Relaxed crystal structures

Ca2NiCu2 (Immm), relaxed in r2SCAN:
{"group": "Immm", "cell": {"a": 4.293, "b": 4.974, "c": 8.953}, "sites": [["Ca", "4i", 0, 0, 0.3106], ["Ni", "2b", 0, 0.5, 0.5], ["Cu", "4g", 0, 0.2442, 0]]}

Ba2PtCu2 (Immm), relaxed in r2SCAN:
{"group": "Immm", "cell": {"a": 4.908, "b": 5.035, "c": 9.865}, "sites": [["Ba", "4i", 0, 0, 0.3133], ["Pt", "2b", 0, 0.5, 0.5], ["Cu", "4g", 0, 0.2418, 0]]}

CsPt2CuSi (I-4m2), relaxed in r2SCAN:
{"group": "I-4m2", "cell": {"a": 4.243, "c": 13.81}, "sites": [["Cs", "2a", 0, 0, 0], ["Cu", "2c", 0, 0.5, 0.25], ["Si", "2d", 0, 0.5, 0.75], ["Pt", "4e", 0, 0, 0.3323]]}

CsPt2CuSi (I4mm), relaxed in r2SCAN:
{"group": "I4mm", "cell": {"a": 4.18, "c": 13.949}, "sites": [["Cs", "2a", 0, 0, 0], ["Pt", "4b", 0, 0.5, 0.2485], ["Si", "2a", 0, 0, 0.3258], ["Cu", "2a", 0, 0, 0.6539]]}

KNa4Pt7Cu3 (C2/m), relaxed in r2SCAN:
{"group": "C2/m", "cell": {"a": 9.208, "b": 5.351, "c": 21.243, "beta": 98.39}, "sites": [["Cu", "2a", 0, 0, 0], ["K", "4i", 0.675, 0, 0.0253], ["Pt", "4i", 0.2018, 0, 0.1081], ["Pt", "8j", 0.9533, 0.2483, 0.108], ["Cu", "4i", 0.403, 0, 0.206], ["Na", "4i", 0.7275, 0, 0.1797], ["Na", "4i", 0.0784, 0, 0.2313], ["Pt", "4i", 0.6035, 0, 0.3038], ["Pt", "8j", 0.3536, 0.2503, 0.3049], ["Cu", "4i", 0.8018, 0, 0.4035], ["Na", "4i", 0.1289, 0, 0.3758], ["Na", "4i", 0.4761, 0, 0.4271], ["Cu", "2c", 0, 0, 0.5], ["Pt", "4f", 0.25, 0.25, 0.5]]}

K2Pt (I4/mcm), relaxed in r2SCAN:
{"group": "I4/mcm", "cell": {"a": 8.314, "c": 5.513}, "sites": [["Pt", "4a", 0, 0, 0.25], ["K", "8h", 0.1802, 0.6802, 0]]}

RbNa9Pt14Cu5Au (C2/m), relaxed in r2SCAN:
{"group": "C2/m", "cell": {"a": 9.29, "b": 5.348, "c": 42.052, "beta": 94.49}, "sites": [["Cu", "2a", 0, 0, 0], ["Rb", "4i", 0.3378, 0, 0.0129], ["Pt", "4i", 0.8548, 0, 0.0569], ["Pt", "8j", 0.1025, 0.2479, 0.0568], ["Cu", "4i", 0.7038, 0, 0.1056], ["Na", "4i", 0.3655, 0, 0.0922], ["Na", "4i", 0.0412, 0, 0.1183], ["Pt", "4i", 0.5539, 0, 0.1545], ["Pt", "8j", 0.8039, 0.2505, 0.1548], ["Cu", "4i", 0.4085, 0, 0.2039], ["Na", "4i", 0.0637, 0, 0.1903], ["Na", "4i", 0.7411, 0, 0.2162], ["Au", "4i", 0.2509, 0, 0.2537], ["Pt", "8j", 0.5009, 0.25, 0.2537], ["Cu", "4i", 0.0934, 0, 0.3035], ["Na", "4i", 0.7607, 0, 0.2911], ["Na", "4i", 0.4382, 0, 0.3171], ["Pt", "4i", 0.948, 0, 0.3528], ["Pt", "8j", 0.1981, 0.2495, 0.3525], ["Cu", "4i", 0.7985, 0, 0.4018], ["Na", "4i", 0.4609, 0, 0.3891], ["Na", "4i", 0.1366, 0, 0.4148], ["Pt", "4i", 0.6492, 0, 0.4509], ["Pt", "8j", 0.8992, 0.2499, 0.4509], ["Na", "4i", 0.1621, 0, 0.4871], ["Cu", "2d", 0, 0.5, 0.5]]}

RbNa9Pt14Cu5Au (C2/m), relaxed in PBEsol:
{"group": "C2/m", "cell": {"a": 9.242, "b": 5.316, "c": 41.943, "beta": 94.47}, "sites": [["Cu", "2a", 0, 0, 0], ["Rb", "4i", 0.3377, 0, 0.0128], ["Pt", "4i", 0.8543, 0, 0.056], ["Pt", "8j", 0.1022, 0.2481, 0.0559], ["Cu", "4i", 0.7035, 0, 0.1048], ["Na", "4i", 0.3653, 0, 0.0914], ["Na", "4i", 0.0411, 0, 0.1175], ["Pt", "4i", 0.5539, 0, 0.1538], ["Pt", "8j", 0.804, 0.2505, 0.1541], ["Cu", "4i", 0.4083, 0, 0.2033], ["Na", "4i", 0.064, 0, 0.1898], ["Na", "4i", 0.7409, 0, 0.2157], ["Au", "4i", 0.2508, 0, 0.2532], ["Pt", "8j", 0.5008, 0.25, 0.2532], ["Cu", "4i", 0.0933, 0, 0.3031], ["Na", "4i", 0.7607, 0, 0.2906], ["Na", "4i", 0.4377, 0, 0.3166], ["Pt", "4i", 0.9478, 0, 0.3526], ["Pt", "8j", 0.1978, 0.2495, 0.3522], ["Cu", "4i", 0.7983, 0, 0.4016], ["Na", "4i", 0.4607, 0, 0.3888], ["Na", "4i", 0.1365, 0, 0.4146], ["Pt", "4i", 0.6492, 0, 0.4508], ["Pt", "8j", 0.8992, 0.2499, 0.4508], ["Na", "4i", 0.1622, 0, 0.4871], ["Cu", "2d", 0, 0.5, 0.5]]}

Cs2Na10Pt13Cu10 (C2/m), relaxed in r2SCAN:
{"group": "C2/m", "cell": {"a": 8.918, "b": 5.282, "c": 28.291, "beta": 89.21}, "sites": [["Cs", "4i", 0.6703, 0, 0.0497], ["Pt", "4i", 0.169, 0, 0.1261], ["Pt", "8j", 0.9189, 0.2479, 0.1348], ["Cu", "4i", 0.3261, 0, 0.2063], ["Na", "4i", 0.6661, 0, 0.184], ["Na", "4i", -0.0055, 0, 0.2238], ["Cu", "4i", 0.4901, 0, 0.2791], ["Pt", "8j", 0.2393, 0.2508, 0.2791], ["Cu", "4i", 0.6581, 0, 0.3529], ["Na", "4i", -0.0111, 0, 0.3329], ["Na", "4i", 0.3226, 0, 0.3705], ["Pt", "4i", 0.822, 0, 0.4252], ["Cu", "8j", 0.5745, 0.2466, 0.4256], ["Na", "4i", 0.3293, 0, 0.4816], ["Pt", "2c", 0, 0, 0.5]]}

Cs2Na10Pt13Cu6Au4 (C2/m), relaxed in r2SCAN:
{"group": "C2/m", "cell": {"a": 9.176, "b": 5.367, "c": 31.365, "beta": 84.84}, "sites": [["Cs", "4i", 0.8078, 0, 0.0903], ["Pt", "4i", 0.2817, 0, 0.1676], ["Au", "8j", 1.0334, 0.2488, 0.1671], ["Cu", "4i", 0.419, 0, 0.2345], ["Na", "4i", 0.765, 0, 0.2166], ["Na", "4i", 0.0881, 0, 0.2529], ["Pt", "4i", 0.5721, 0, 0.2991], ["Pt", "8j", 0.3215, 0.2506, 0.3008], ["Cu", "4i", 0.7153, 0, 0.3669], ["Na", "4i", 0.0575, 0, 0.3494], ["Na", "4i", 0.3771, 0, 0.3835], ["Cu", "4i", 0.8588, 0, 0.4325], ["Pt", "8j", 0.6118, 0.2474, 0.4324], ["Na", "4i", 0.342, 0, 0.4831], ["Pt", "2c", 0, 0, 0.5]]}

Cs2Na10Pt13Cu10 (C2/m), relaxed in r2SCAN:
{"group": "C2/m", "cell": {"a": 8.786, "b": 5.331, "c": 28.364, "beta": 90.16}, "sites": [["Cs", "4i", 0.6712, 0, 0.0521], ["Cu", "4i", 0.1728, 0, 0.1329], ["Pt", "8j", 0.9235, 0.2478, 0.1327], ["Cu", "4i", 0.3404, 0, 0.205], ["Na", "4i", 0.6747, 0, 0.1844], ["Na", "4i", 1.0027, 0, 0.2237], ["Cu", "4i", 0.5047, 0, 0.2778], ["Pt", "8j", 0.2544, 0.2503, 0.2776], ["Cu", "4i", 0.6706, 0, 0.3506], ["Na", "4i", 1.0064, 0, 0.3326], ["Na", "4i", 0.3338, 0, 0.3703], ["Cu", "4i", 0.8352, 0, 0.4244], ["Pt", "8j", 0.5864, 0.2468, 0.424], ["Na", "4i", 0.3358, 0, 0.4816], ["Pt", "2c", 0, 0, 0.5]]}

Cs2Na10Pt14Cu8Zn (C2/m), relaxed in r2SCAN:
{"group": "C2/m", "cell": {"a": 8.901, "b": 5.353, "c": 28, "beta": 89.97}, "sites": [["Cs", "4i", 0.6744, 0, 0.0483], ["Pt", "4i", 0.1761, 0, 0.125], ["Pt", "8j", 0.9265, 0.2478, 0.1335], ["Cu", "4i", 0.3369, 0, 0.2054], ["Na", "4i", 0.676, 0, 0.1829], ["Na", "4i", 1.0067, 0, 0.223], ["Cu", "4i", 0.5042, 0, 0.2781], ["Pt", "8j", 0.2543, 0.2512, 0.2787], ["Cu", "4i", 0.6675, 0, 0.3522], ["Na", "4i", 1.0053, 0, 0.3325], ["Na", "4i", 0.3317, 0, 0.3708], ["Cu", "4i", 0.8326, 0, 0.4251], ["Pt", "8j", 0.5829, 0.2497, 0.4262], ["Na", "4i", 0.3363, 0, 0.4801], ["Zn", "2c", 0, 0, 0.5]]}

Cs2Na10Pt13Cu10 (C2/m), relaxed in PBEsol:
{"group": "C2/m", "cell": {"a": 8.762, "b": 5.29, "c": 28.51, "beta": 90.04}, "sites": [["Cs", "4i", 0.6691, 0, 0.0564], ["Cu", "4i", 0.1704, 0, 0.135], ["Pt", "8j", 0.921, 0.248, 0.1348], ["Cu", "4i", 0.3385, 0, 0.2068], ["Na", "4i", 0.6722, 0, 0.1866], ["Na", "4i", 0.0015, 0, 0.2252], ["Cu", "4i", 0.5033, 0, 0.2793], ["Pt", "8j", 0.2531, 0.2502, 0.279], ["Cu", "4i", 0.6699, 0, 0.3516], ["Na", "4i", 0.005, 0, 0.3338], ["Na", "4i", 0.3335, 0, 0.371], ["Cu", "4i", 0.8347, 0, 0.4251], ["Pt", "8j", 0.5859, 0.2469, 0.4247], ["Na", "4i", 0.3354, 0, 0.4817], ["Pt", "2c", 0, 0, 0.5]]}

Cs2Na10Pt13Cu10 (C2/m), relaxed in r2SCAN:
{"group": "C2/m", "cell": {"a": 8.81, "b": 5.284, "c": 28.81, "beta": 89.71}, "sites": [["Cs", "4i", 0.6789, 0, 0.0528], ["Pt", "4i", 0.1726, 0, 0.1299], ["Cu", "8j", 0.9284, 0.2464, 0.1339], ["Pt", "4i", 0.3468, 0, 0.2046], ["Na", "4i", 0.6788, 0, 0.1874], ["Na", "4i", 0.0126, 0, 0.2247], ["Cu", "4i", 0.5129, 0, 0.2792], ["Pt", "8j", 0.2614, 0.2521, 0.2808], ["Cu", "4i", 0.6755, 0, 0.3527], ["Na", "4i", 0.012, 0, 0.3342], ["Na", "4i", 0.3387, 0, 0.3715], ["Cu", "4i", 0.8377, 0, 0.4255], ["Pt", "8j", 0.5892, 0.2474, 0.4249], ["Na", "4i", 0.3365, 0, 0.4817], ["Pt", "2c", 0, 0, 0.5]]}
